Relaxed crystal structures

Na2ZnSiO4 (Pc), relaxed in HSE06:
{"group": "Pc", "cell": {"a": 5.274, "b": 5.493, "c": 8.755, "beta": 127.29}, "sites": [["Na", "2a", 0, 0.1814, 0], ["Na", "2a", 0.2592, 0.3288, 0.7553], ["Zn", "2a", 0.4971, 0.1874, 0.5061], ["Si", "2a", 0.7409, 0.3122, 0.2534], ["O", "2a", 0.0736, 0.2092, 0.4471], ["O", "2a", 0.4615, 0.2893, 0.2807], ["O", "2a", 0.63, 0.1573, 0.0616], ["O", "2a", 0.7907, 0.4009, 0.7254]]}

K2ZnSiO4 (Pca21), relaxed in HSE06:
{"group": "Pca2_1", "cell": {"a": 10.946, "b": 5.454, "c": 15.61}, "sites": [["K", "4a", 0.013, 0.0072, 0], ["K", "4a", 0.0126, 0.506, 0.3776], ["K", "4a", 0.2343, 0.5479, 0.753], ["K", "4a", 0.2389, 0.0437, 0.6216], ["Zn", "4a", 0.0096, 0.5109, 0.1275], ["Zn", "4a", 0.2406, 0.0303, 0.8748], ["Si", "4a", 0.0081, 0.0133, 0.2497], ["Si", "4a", 0.235, 0.5251, 0.5036], ["O", "4a", 0.0108, 0.2775, 0.7278], ["O", "4a", 0.0228, 0.8272, 0.6633], ["O", "4a", 0.0837, 0.9127, 0.8284], ["O", "4a", 0.1062, 0.4031, 0.5364], ["O", "4a", 0.149, 0.0753, 0.2783], ["O", "4a", 0.1761, 0.5671, 0.0863], ["O", "4a", 0.2035, 0.788, 0.4583], ["O", "4a", 0.2026, 0.3379, 0.9344]]}

Na2MgSiO4 (Pc), relaxed in HSE06:
{"group": "Pc", "cell": {"a": 5.273, "b": 5.515, "c": 8.724, "beta": 126.99}, "sites": [["Na", "2a", 0, 0.1669, 0], ["Na", "2a", 0.2517, 0.3177, 0.7552], ["Mg", "2a", 0.7356, 0.3145, 0.2493], ["Si", "2a", 0.4842, 0.1873, 0.502], ["O", "2a", 0.1482, 0.213, 0.472], ["O", "2a", 0.4355, 0.2893, 0.3099], ["O", "2a", 0.5883, 0.0993, 0.0327], ["O", "2a", 0.7543, 0.3448, 0.6925]]}

Li2BeSiO4 (Pc), relaxed in HSE06:
{"group": "Pc", "cell": {"a": 4.693, "b": 4.935, "c": 7.675, "beta": 127.7}, "sites": [["Li", "2a", 0, 0.164, 0], ["Li", "2a", 0.2523, 0.3251, 0.7521], ["Be", "2a", 0.5114, 0.1798, 0.5009], ["Si", "2a", 0.7605, 0.3205, 0.2498], ["O", "2a", 0.1365, 0.3003, 0.2805], ["O", "2a", 0.4542, 0.1415, 0.0342], ["O", "2a", 0.6395, 0.3619, 0.719], ["O", "2a", 0.8261, 0.1999, 0.4691]]}

Li2SrSiO4 (P3121), relaxed in HSE06:
{"group": "P3_121", "cell": {"a": 5.019, "c": 12.425}, "sites": [["Li", "6c", 0.0724, 0.4098, 0.4208], ["Sr", "3a", 0.4191, 0, "1/3"], ["Si", "3b", 0.2769, 0, "5/6"], ["O", "6c", 0.0361, 0.4848, 0.0604], ["O", "6c", 0.0681, 0.7622, 0.4961]]}

Li2ZnSiO4 (Pmn21), relaxed in HSE06:
{"group": "Pmn2_1", "cell": {"a": 6.084, "b": 5.381, "c": 4.95}, "sites": [["Li", "4b", 0.2487, 0.1677, 0], ["Zn", "2a", 0, 0.3406, 0.4976], ["Si", "2a", 0, 0.6729, 0.9932], ["O", "2a", 0, 0.3844, 0.0995], ["O", "2a", 0, 0.6742, 0.6634], ["O", "4b", 0.2197, 0.8183, 0.102]]}

K2MgSiO4 (Pca21), relaxed in HSE06:
{"group": "Pca2_1", "cell": {"a": 10.99, "b": 5.477, "c": 15.625}, "sites": [["K", "4a", 0.0091, 0.0073, 0], ["K", "4a", 0.0105, 0.505, 0.3772], ["K", "4a", 0.2351, 0.5498, 0.7531], ["K", "4a", 0.2394, 0.0417, 0.6224], ["Mg", "4a", 0.0098, 0.5097, 0.1276], ["Mg", "4a", 0.2392, 0.0304, 0.8751], ["Si", "4a", 0.0078, 0.0106, 0.2498], ["Si", "4a", 0.2352, 0.5252, 0.5034], ["O", "4a", 0.0115, 0.2774, 0.7256], ["O", "4a", 0.0207, 0.8237, 0.6648], ["O", "4a", 0.0854, 0.9175, 0.8276], ["O", "4a", 0.1056, 0.4118, 0.5372], ["O", "4a", 0.1477, 0.0636, 0.2809], ["O", "4a", 0.1738, 0.5585, 0.0852], ["O", "4a", 0.2066, 0.3371, 0.9331], ["O", "4a", 0.2087, 0.7899, 0.4587]]}

Li2CdSiO4 (Pmn21), relaxed in HSE06:
{"group": "Pmn2_1", "cell": {"a": 6.478, "b": 5.369, "c": 5.061}, "sites": [["Li", "4b", 0.2498, 0.1689, 0], ["Cd", "2a", 0, 0.3283, 0.4962], ["Si", "2a", 0, 0.6872, 0.0063], ["O", "2a", 0, 0.3889, 0.9299], ["O", "2a", 0, 0.7095, 0.3284], ["O", "4b", 0.2035, 0.8266, 0.8845]]}

Li2ZnSiO4 (Pc), relaxed in HSE06:
{"group": "Pc", "cell": {"a": 4.955, "b": 5.311, "c": 7.945, "beta": 128.33}, "sites": [["Li", "2a", 0, 0.1771, 0], ["Li", "2a", 0.2511, 0.3434, 0.7516], ["Zn", "2a", 0.5065, 0.1694, 0.5048], ["Si", "2a", 0.7576, 0.3274, 0.2516], ["O", "2a", 0.0877, 0.3207, 0.2519], ["O", "2a", 0.433, 0.1839, 0.0355], ["O", "2a", 0.6503, 0.3812, 0.751], ["O", "2a", 0.8666, 0.1834, 0.4683]]}
